Relaxed structures: amorphous As37Sb17Ge6Se22Te18

A learned potential made each cell by melting and quenching, and set its density. DFT then relaxed only the atoms.

A cell of the glass (As30Ge5Sb14Se18Te15), relaxed in r2SCAN-D3:
82
Lattice="13.6017 0 0 0 13.6017 0 0 0 13.6017" pbc="T T T"
Sb 6.774 12.021 0.008
Te 9.291 6.122 0.237
Te 5.291 9.64 0.233
Ge 11.561 7.39 0.269
As 11.258 9.857 0.347
Te 2.163 0.175 0.505
Te 11.227 0.146 0.762
Sb 10.223 3.163 0.966
Sb 1.839 3.978 1.136
As 1.746 6.651 1.241
As 5.345 6.021 1.345
As 5.304 0.264 1.495
As 4.463 3.717 1.611
Se 7.387 1.37 2.124
Se 8.159 11.193 2.107
As 12.906 9.63 2.205
Sb 2.716 11.606 2.268
As 8.494 7.526 2.352
Ge 9.128 13.307 2.356
As 12.685 7.14 2.462
As 3.661 7.365 2.622
As 7.172 5.531 3.021
Te 11.37 4.046 3.439
Se 4.694 12.716 3.518
Sb 13.133 1.802 3.737
Se 0.647 12.466 3.713
As 10.511 7.322 3.89
Se 1.878 2.931 4.067
Sb 11.043 9.998 4.081
Se 10.069 13.532 4.562
As 8.907 2.048 4.848
Te 3.766 5.924 4.812
Se 6.513 8.852 4.819
As 6.317 6.503 5.132
Se 2.933 9.848 5.108
Ge 0.972 11.076 5.601
Se 12.925 9.293 5.731
As 6.779 1.128 5.819
Sb 0.51 5.967 5.937
As 5.985 3.376 6.541
As 8.211 4.53 6.469
Te 13.018 1.649 6.577
Sb 1.69 3.374 6.636
Te 3.564 0.257 6.871
As 9.684 2.655 7.142
Sb 10.056 7.477 7.217
As 7.347 9.158 7.163
Te 11.765 5.158 7.257
Sb 3.362 8.753 7.408
Sb 1.239 12.594 7.82
Te 10.225 11.365 7.856
Se 1.262 7.305 8.028
Se 6.341 10.978 8.003
Te 7.925 0.882 8.243
As 6.26 7.147 8.363
As 8.351 5.857 8.57
As 12.541 10.421 8.705
As 6.329 2.833 8.899
Se 2.532 10.625 8.994
Sb 3.817 1.743 9.31
Sb 10.352 9.173 9.573
Te 11.522 0.823 10.054
As 6.498 7.976 10.722
Se 1.461 1.015 10.751
Sb 10.557 3.364 10.769
Se 13.009 11.542 10.84
Te 5.131 13.411 10.832
As 5.019 6.044 10.871
As 2.523 8.402 11.344
As 4.714 9.688 11.251
Te 12.719 7.133 11.519
Se 9.114 11.421 11.604
As 2.584 12.791 11.678
Te 8.315 1.961 11.863
Ge 9.971 13.491 11.919
As 2.408 4.345 12.079
Se 6.305 4.585 12.184
Ge 13.034 9.656 12.271
As 4.471 3.085 12.782
As 3.313 6.539 12.778
Se 12.112 3.704 12.908
Se 1.665 9.683 13.184

A cell of the glass (As30Ge5Sb14Se18Te14), relaxed in r2SCAN-D3:
81
Lattice="13.5339 0 0 0 13.5339 0 0 0 13.5339" pbc="T T T"
As 9.727 10.331 0.063
Te 9.197 6.708 0.17
As 1.171 8.399 0.277
Sb 5.498 13.207 0.492
Se 10.676 12.461 0.644
Sb 13.236 11.753 0.821
As 11.656 6.922 0.974
Se 6.816 3.15 1.065
As 11.69 9.377 1.271
Se 3.47 4 1.832
Te 5.759 7.314 1.977
As 1.092 4.522 2.195
As 3.007 10.272 2.244
Se 10.582 2.934 2.265
Sb 6.865 9.835 2.27
As 1.453 7.027 2.359
Te 0.418 1.308 2.594
Ge 8.258 2.692 2.844
Sb 4.411 2.149 3.403
Se 1.004 10.923 3.37
Se 8.291 0.448 3.687
Ge 11.486 8.799 3.69
Sb 11.127 0.852 3.794
Sb 3.53 8.153 3.803
Se 9.316 7.74 3.896
Te 4.907 11.158 3.89
As 2.392 0.402 4.018
As 13.466 7.357 4.352
Se 11.342 10.909 4.725
Te 7.515 4.243 4.816
Sb 10.036 5.431 4.975
Se 2.743 5.164 5.442
As 1.182 9.183 5.377
Se 13.332 3.674 5.555
Sb 6.323 0.414 5.785
As 11.235 2.559 5.905
As 3.849 3.015 5.93
As 2.085 1.263 6.381
Te 6.254 7.155 6.474
Se 7.293 11.565 6.504
As 10.317 13.06 6.9
Te 3.809 12.838 7.144
Sb 8.563 8.462 7.256
Sb 11.447 10.679 7.328
Se 12.129 7.108 7.388
As 2.282 7.892 7.547
Ge 13.342 5.012 7.583
As 9.912 6.154 7.589
As 5.392 3.427 7.733
As 11.964 1.114 7.756
As 2.267 5.451 7.783
Te 0.597 11.474 7.93
As 7.301 1.301 8.099
Ge 4.696 8.561 8.209
As 8.46 12.527 8.396
As 10.493 2.576 9.059
As 5.474 0.058 9.245
Sb 3.714 2.106 9.274
Se 12.544 4.026 9.602
Se 4.908 6.619 9.742
As 1.581 8.437 9.885
Te 8.017 8.561 10.182
Ge 0.795 12.334 10.425
Te 7.553 4.321 10.742
As 3.577 9.682 10.749
Se 10.298 0.997 10.76
As 3.189 12.122 10.834
Sb 9.586 6.273 10.875
As 2.823 6.54 10.969
Te 10.565 9.938 11.047
Se 0.272 1.023 11.106
Te 7.201 0.203 11.821
Te 4.173 3.163 11.801
Se 13.224 10.689 11.81
Sb 8.669 2.502 12.612
As 13.148 6.905 12.561
As 3.409 8.171 12.745
Sb 2.05 1.595 12.914
Te 0.357 4.473 13.166
As 2.996 12.644 13.223
Se 5.938 10.698 13.518

A cell of the glass (As29Ge5Sb13Se17Te14), relaxed in r2SCAN-D3:
78
Lattice="13.3663 0 0 0 13.3663 0 0 0 13.3663" pbc="T T T"
Se 5.216 0.922 0.161
As 3.855 7.745 0.253
Ge 5.881 6.003 0.446
As 9.39 6.01 0.526
Se 4.389 10.073 0.502
Te 12.101 0.727 0.925
Ge 4.137 2.921 0.919
Sb 8.042 12.298 0.884
As 0.455 10.993 1.065
Ge 1.552 7.532 1.283
Te 7.417 7.946 1.537
Se 9.968 10.735 1.649
Sb 3.581 13.073 1.824
Se 8.763 1.219 1.876
Se 2.256 1.964 2.009
Se 5.192 4.513 2.304
Se 9.135 4.84 2.647
As 1.695 9.598 2.636
Se 1.595 5.57 2.683
Te 11.336 7.871 2.712
As 11.24 3.748 2.805
Se 6.75 11.983 3.208
Ge 12.689 5.747 3.479
Sb 5.967 9.522 3.654
Se 11.963 11.721 4.192
Sb 8.855 0.312 4.327
Sb 13.104 9.337 4.487
As 2.099 12.296 4.764
Se 7.993 8.48 4.908
As 13.291 0.029 5.243
Te 10.697 2.758 5.243
Te 6.859 2.031 5.33
As 8.446 4.108 5.762
As 3.639 0.488 5.865
Se 13.041 6.06 5.85
Se 5.231 12.065 6.144
Sb 10.538 6.613 6.329
As 1.567 10.725 6.626
As 10.806 9.147 7.099
Sb 8.201 9.853 7.12
Se 5.105 4.236 7.309
Te 4.566 8.142 7.376
Te 1.256 3.173 7.559
As 0.095 12.521 7.592
As 2.106 0.699 7.912
Sb 3.87 10.778 8.12
Te 9.055 0.182 8.202
As 8.865 3.761 8.234
As 6.976 7.801 8.42
Sb 6.144 0.619 8.484
As 10.806 5.244 8.634
As 3.174 4.464 8.722
Sb 0.453 7.823 9.032
Sb 6.697 4.879 9.363
As 11.401 9.061 9.48
As 12.221 1.293 9.589
As 8.937 11.482 9.817
As 3.157 0.374 10.048
Te 9.972 7.06 10.34
Ge 3.787 2.71 10.438
Te 6.349 11.872 10.364
Se 6.218 2.434 10.536
Te 2.044 9.7 10.461
As 12.433 12.447 10.675
Se 0.542 6.135 10.947
Sb 3.808 7.477 10.907
Te 6.534 8.374 10.986
Te 10.158 2.523 11.062
As 0.326 2.374 11.292
As 10.18 12.345 11.831
As 0.481 0.184 12.428
Se 3.339 4.096 12.359
Te 8.07 4.346 12.449
As 12.784 9.72 12.519
As 10.331 10.041 12.743
As 11.878 3.019 12.955
As 2.475 11.694 13.134
Sb 12.698 7.153 13.186

A cell of the glass (As30Ge5Sb14Se18Te15), relaxed in r2SCAN-D3:
82
Lattice="13.6017 0 0 0 13.6017 0 0 0 13.6017" pbc="T T T"
As 10.743 0.242 0.032
As 12.639 10.563 0.044
As 8.329 0.949 0.121
Se 0.273 12.628 0.326
As 5.209 4.288 0.351
Te 13.366 6.689 0.697
As 8.598 3.329 0.917
Sb 5.252 8.431 1.215
Te 2.592 9.393 1.671
Sb 2.958 1.543 1.835
As 5.682 12.258 2.047
As 7.804 13.515 2.304
As 11.048 0.13 2.509
Se 1.68 3.824 2.478
As 12.296 10.33 2.535
Sb 9.506 11.465 2.453
As 13.244 12.573 2.752
Te 9.56 7.45 2.939
Se 6.418 10.099 2.901
Te 5.426 1.971 3.129
As 5.457 6.26 3.054
Sb 13.585 8.237 3.771
As 10.983 3.928 4.004
Te 2.576 12.935 4.074
As 3.418 6.866 4.261
As 5.188 13.214 4.307
Se 8.896 2.96 4.712
Te 7.46 6.781 4.699
As 12.632 2.224 4.83
Ge 1.046 3.678 4.815
Sb 3.637 9.478 4.908
As 11.091 8.059 4.976
As 10.413 0.068 5.615
Se 8.559 12.11 5.672
As 3.254 3.104 5.758
Se 0.307 5.741 5.787
Se 1.138 9.412 5.804
Te 12.369 11.952 6.015
Sb 11.348 5.604 6.077
Ge 0.827 0.122 6.269
Sb 4.346 5.523 6.384
As 6.989 9.454 6.88
As 8.882 3.133 7.154
Se 12.454 2.457 7.276
Sb 4.239 0.214 7.491
Se 7.121 1.472 7.509
Se 4.689 9.28 7.452
Se 2.206 12.084 7.725
As 10.411 1.287 7.792
As 7.438 11.722 7.84
As 2.613 2.281 7.97
Se 2.743 6.132 8.327
Te 8.032 7.875 8.741
As 9.531 11.575 9.113
Te 6.08 4.621 9.452
Sb 3.353 4.108 9.818
Se 10.151 4.908 9.912
As 5.07 12.931 9.866
Ge 1.531 12.349 10.077
Sb 6.952 1.284 10.161
Sb 13.137 2.436 10.471
Se 0.158 5.653 10.489
Se 11.588 8.664 10.462
Te 12.697 13.186 10.469
Sb 5.698 7.276 10.56
Se 8.856 13.185 10.778
Sb 9.144 9.535 10.875
Se 3.122 0.265 11.052
Ge 11.56 6.384 11.143
Te 1.898 9.982 11.064
As 10.52 2.905 11.193
Te 5.86 10.308 12.359
As 7.233 4.163 12.555
Ge 1.129 5.204 12.658
Te 7.63 6.765 12.674
Te 3.621 6.29 12.824
Se 4.36 2.292 13.135
Te 0.547 2.659 13.111
Sb 3.316 11.271 13.17
As 10.251 11.422 13.419
As 10.967 6.058 13.497
As 10.899 3.58 13.593

A cell of the glass (As29Ge4Sb13Se17Te14), relaxed in r2SCAN-D3:
77
Lattice="13.317 0 0 0 13.317 0 0 0 13.317" pbc="T T T"
As 7.282 4.057 0.406
Se 0.598 10.196 0.641
Te 10.344 10.957 0.622
Sb 7.337 11.138 0.649
As 7.61 1.608 0.744
Sb 5.048 6.218 0.835
Te 0.298 1.128 0.978
Se 6.96 8.715 1.592
Sb 9.416 7.901 1.881
Sb 11.245 2.142 2.05
As 2.447 9.649 2.06
Te 13.306 6.584 2.255
Te 8.578 5.149 2.457
As 12.281 13.056 2.738
Sb 2.651 3.711 2.765
Se 4.773 2.163 2.865
As 3.774 6.079 3.219
As 2.738 11.629 3.583
As 1.27 8.302 3.78
Se 6.216 12.119 3.923
As 6.574 3.274 4.024
As 12.727 9.837 4.331
As 5.746 5.555 4.515
Se 9.035 9.907 4.803
Se 13.296 0.316 4.877
Se 9.264 0.588 4.912
As 4.465 11.15 5.304
As 1.007 11.474 5.348
As 4.824 8.661 5.426
Ge 8.04 11.948 5.454
Te 11.842 4.505 5.595
Se 2.682 3.394 5.87
Sb 4.258 1.29 5.98
As 8.738 6.569 6.088
As 6.292 2.946 6.532
Te 12.471 8.45 6.539
As 4.69 4.87 6.681
Se 2.87 8.411 6.834
As 10.579 0.971 6.876
Sb 9.743 8.91 7.113
As 10.025 4.889 7.372
As 6.364 8.797 7.429
Ge 0.185 3.262 7.472
Se 6.937 6.459 7.744
As 11.33 12.018 7.65
Te 7.352 11.948 7.942
Se 1.202 5.34 8.368
Se 4.052 0.461 8.465
Sb 0.46 12.967 8.515
Sb 8.606 1.038 8.748
Sb 4.144 9.265 8.985
Se 10.758 6.553 9.07
As 3.646 2.532 9.542
Te 11.409 2.837 9.606
Ge 12.926 6.041 9.939
As 10.421 12.633 9.868
Se 0.85 10.969 10.15
Te 4.161 6.925 10.542
As 12.382 0.63 10.597
Te 5.957 3.268 10.604
Se 0.139 8.009 11.14
Te 7.426 10.476 11.224
Se 2.558 1.29 11.339
Sb 10.256 10.184 11.252
Te 7.859 6.805 11.586
Sb 12.831 4.158 11.769
As 8.835 4.312 11.819
As 6.381 1.02 11.943
Ge 1.528 11.928 12.407
As 10.171 7.409 12.657
As 3.465 8.025 12.867
Te 4.255 11.437 12.909
Sb 1.214 6.474 12.988
As 4.151 0.856 13.127
Se 9.907 1.407 13.203
As 10.74 5.006 13.207
Te 3.393 4.06 13.262

A cell of the glass (As30Ge5Sb14Se18Te15), relaxed in r2SCAN-D3:
82
Lattice="13.6017 0 0 0 13.6017 0 0 0 13.6017" pbc="T T T"
As 7.363 4.659 0.022
As 5.335 7.724 0.037
Sb 7.593 9.278 0.012
Ge 13.175 11.729 0.195
Se 10.779 11.177 0.486
As 0.62 9.357 0.848
Te 6.416 11.678 0.888
As 11.479 4.301 1.028
Se 3.227 0.031 1.653
Se 2.19 3.725 1.699
Ge 9.745 0.984 1.904
As 13.322 1.173 2.069
Te 6.365 5.365 2.317
Sb 12.17 8.038 2.31
As 2.554 9.359 2.341
Se 8.575 8.926 2.442
As 2.703 6.869 2.453
As 10.37 12.249 2.598
Se 7.608 1.511 2.699
As 11.435 2.578 2.741
Se 12.678 12.744 3.149
Te 0.272 6.072 3.267
Sb 2.27 1.786 3.368
Sb 8.495 4.096 3.639
As 6.787 9.445 3.963
Se 12.592 9.604 4.295
As 7.131 11.887 4.296
Te 4.552 12.339 4.345
Se 4.593 2.744 4.477
Te 10.182 6.506 4.478
Ge 1.403 9.691 4.499
Te 3.95 6.774 4.744
As 1.436 11.981 5.418
Ge 4.715 0.895 5.863
Te 1.124 4.057 6.081
As 2.447 8.251 6.208
As 7.614 9.012 6.329
Sb 7.536 3.986 6.439
Sb 0.258 6.672 6.563
As 9.621 12.02 6.553
Te 10.022 2.675 6.669
As 10.914 5.231 6.678
As 10.062 9.562 6.656
As 7.219 11.503 6.763
As 3.194 11.661 7.109
Se 6.654 0.968 7.214
As 13.315 11.429 7.19
Se 2.862 0.528 7.385
As 8.825 6.183 7.58
Te 12.767 0.199 8.174
Se 4.511 4.043 8.524
Se 1.497 10.734 8.635
Sb 1.918 3.768 8.776
Sb 10.09 13.292 8.84
Se 10.313 9.087 9.042
Se 1.172 6.224 9.077
Sb 6.99 8.644 9.362
Sb 5.097 1.661 9.456
Te 4.266 8.018 9.685
As 8.865 5.189 9.895
As 11.341 5.596 10.037
Te 6.835 11.385 10.242
Sb 13.492 8.669 10.568
Se 7.341 2.202 10.67
Sb 10.14 11.079 10.737
Se 11.885 3.383 10.841
As 8.071 7.074 11.281
Se 12.93 11.155 11.292
Te 3.069 12.321 11.705
As 5.965 5.979 12.014
As 4.202 9.261 12
Te 3.693 2.778 12.143
Te 11.701 7.141 12.166
As 5.683 12.788 12.264
Te 2.497 5.913 12.538
As 1.837 8.361 12.455
As 10.149 3.469 12.642
Se 9.73 1.143 13.064
Sb 6.402 2.121 13.148
Ge 2.332 0.747 13.182
As 13.44 0.982 13.211
Sb 0.234 3.726 13.373
